Relaxed structures: I41/amd TbPO4(100) on P63/mmc GaS(0001)

1 cell of TbPO4(100) on 4 of GaS(0001), with [001] along [1-100]; the film is strained by +4.0% and +2.6% in the plane and −1.2% along its normal. The learned potential PET-MAD placed the film on the substrate, for up to three pairs of terminations. DFT then relaxed up to 6 Å on each side of the interface, with the rest of the substrate held and the rest of the film rigid, and the same atoms of each slab alone.

The interface (24 Ga, 48 O, 12 P, 24 S and 12 Tb atoms), relaxed in r2SCAN+rVV10:
120
Lattice="0 6.198 0 -7.1568 0 0 0 0 56" pbc="T T F"
S -3.578 2.069 7.196
S 0 2.069 7.196
S -5.368 5.168 7.196
S -1.789 5.168 7.196
Ga -5.368 1.036 8.276
Ga -1.789 1.036 8.276
Ga -3.579 4.135 8.276
Ga 0 4.135 8.276
Ga -5.366 1.032 10.722
Ga -1.787 1.032 10.722
Ga -7.155 4.131 10.722
Ga -3.576 4.131 10.722
S -3.578 2.066 11.798
S 0 2.066 11.798
S -5.368 5.165 11.798
S -1.789 5.165 11.798
S -5.368 1.033 14.949
S -1.789 1.033 14.949
S -3.578 4.132 14.949
S 0 4.132 14.949
Ga -3.578 2.066 16.023
Ga 0 2.066 16.023
Ga -5.368 5.165 16.023
Ga -1.789 5.165 16.023
Ga -3.578 2.066 18.46
Ga 0 2.066 18.46
Ga -5.368 5.165 18.46
Ga -1.789 5.165 18.46
S -5.368 1.033 19.534
S -1.789 1.033 19.534
S -3.578 4.132 19.534
S 0 4.132 19.534
S -3.578 2.066 22.685
S 0 2.066 22.685
S -5.368 5.165 22.685
S -1.789 5.165 22.685
Ga -3.578 4.126 23.743
Ga 0 4.129 23.738
Ga -5.366 1.041 23.776
Ga -1.791 1.041 23.776
Ga 0 4.155 26.149
Ga -5.369 1.035 26.239
Ga -1.788 1.035 26.239
Ga -3.579 4.155 26.159
S -5.367 5.144 27.227
S -1.79 5.144 27.227
S -3.579 2.109 27.309
S 0 2.112 27.294
O -0.001 5.723 29.508
O -3.579 6.106 29.493
P -0.001 0.546 30.632
O -5.95 1.541 30.616
O -1.209 1.539 30.617
O -4.788 4.083 30.592
O -2.372 4.084 30.594
P -3.581 5.079 30.614
Tb -3.58 1.924 30.667
Tb -0.002 3.695 30.692
O -7.154 5.794 31.886
O -3.584 6.023 31.873
O -3.577 2.585 32.856
O -0.005 3.046 32.861
P -3.575 3.591 34.049
O -2.359 4.554 34.049
Tb -3.581 0.476 34.059
O -5.939 1.091 34.06
O -1.224 1.078 34.051
P -0.008 2.038 34.053
O -4.8 4.54 34.057
Tb -0.002 5.154 34.067
O -0.026 3.025 35.25
O -3.557 2.608 35.25
O -7.134 5.706 36.269
O -3.606 6.123 36.269
P -0.004 0.508 37.459
O -5.954 1.478 37.459
O -1.234 1.453 37.459
Tb -3.582 2.042 37.459
Tb -0.002 3.59 37.459
O -4.785 4.153 37.459
O -2.348 4.18 37.459
P -3.579 5.125 37.459
O -7.136 5.707 38.649
O -3.604 6.124 38.648
O -3.556 2.607 39.668
O -0.028 3.024 39.668
Tb -3.581 0.491 40.858
O -5.927 1.081 40.858
O -1.206 1.054 40.858
P -0.001 2.026 40.858
P -3.582 3.607 40.857
O -4.812 4.552 40.857
O -2.376 4.577 40.858
Tb -0.003 5.14 40.858
O -3.557 2.608 42.047
O -0.026 3.025 42.047
O -7.134 5.706 43.066
O -3.606 6.123 43.066
P -7.154 0.493 44.264
O -1.222 1.442 44.252
O -5.939 1.456 44.263
Tb -3.581 2.064 44.257
Tb -0.004 3.566 44.256
O -4.802 4.176 44.264
O -2.363 4.188 44.254
P -3.587 5.138 44.263
O -0.001 5.678 45.449
O -3.584 6.152 45.448
O -3.575 2.702 46.431
O -0.008 2.927 46.431
Tb -3.581 0.623 47.599
Tb -0.003 5.003 47.598
O -5.954 0.985 47.716
O -1.207 0.983 47.719
P -0.003 1.985 47.708
P -3.58 3.644 47.708
O -4.785 4.645 47.717
O -2.376 4.647 47.719
O -3.582 2.605 48.812
O -0.001 3.026 48.812

The strained slab of I41/amd TbPO4(100) alone (48 O, 12 P and 12 Tb atoms), relaxed in r2SCAN+rVV10:
72
Lattice="0 6.198 0 -7.1568 0 0 0 0 33.6" pbc="T T F"
O -0.001 5.712 7.129
O -3.579 6.13 7.129
P 0 0.55 8.236
O -5.953 1.553 8.223
O -1.206 1.552 8.226
O -4.785 4.09 8.223
O -2.375 4.092 8.226
P -3.581 5.094 8.236
Tb -3.58 1.921 8.337
Tb -0.001 3.723 8.337
O -7.154 5.816 9.514
O -3.584 6.025 9.514
O -3.578 2.59 10.504
O -0.005 3.055 10.504
Tb -3.582 0.479 11.7
O -5.94 1.099 11.701
O -1.224 1.085 11.692
P -0.009 2.047 11.694
P -3.575 3.598 11.694
O -4.801 4.546 11.701
O -2.359 4.559 11.692
Tb -0.002 5.166 11.7
O -3.557 2.614 12.892
O -0.026 3.031 12.892
O -7.134 5.712 13.911
O -3.607 6.129 13.911
P -0.004 0.514 15.101
O -5.955 1.485 15.101
O -1.234 1.459 15.101
Tb -3.582 2.048 15.101
Tb -0.003 3.596 15.101
O -4.785 4.159 15.102
O -2.348 4.186 15.101
P -3.579 5.131 15.101
O -7.136 5.713 16.291
O -3.605 6.13 16.291
O -3.556 2.613 17.31
O -0.028 3.03 17.31
Tb -3.581 0.497 18.5
O -5.927 1.087 18.5
O -1.206 1.06 18.5
P -0.001 2.032 18.5
P -3.582 3.613 18.499
O -4.813 4.558 18.499
O -2.376 4.584 18.5
Tb -0.004 5.146 18.5
O -3.557 2.614 19.69
O -0.026 3.031 19.689
O -7.134 5.712 20.708
O -3.607 6.129 20.708
P -7.154 0.499 21.906
O -1.222 1.449 21.894
O -5.939 1.462 21.905
Tb -3.581 2.071 21.899
Tb -0.004 3.573 21.898
O -4.802 4.183 21.906
O -2.363 4.194 21.896
P -3.587 5.144 21.905
O -0.001 5.684 23.091
O -3.585 6.158 23.09
O -3.576 2.708 24.073
O -0.008 2.933 24.073
Tb -3.582 0.629 25.241
Tb -0.003 5.009 25.24
P -3.58 3.65 25.35
O -5.955 0.991 25.358
O -1.207 0.989 25.361
P -0.003 1.991 25.35
O -4.785 4.651 25.359
O -2.376 4.653 25.361
O -3.582 2.611 26.454
O -0.001 3.032 26.454
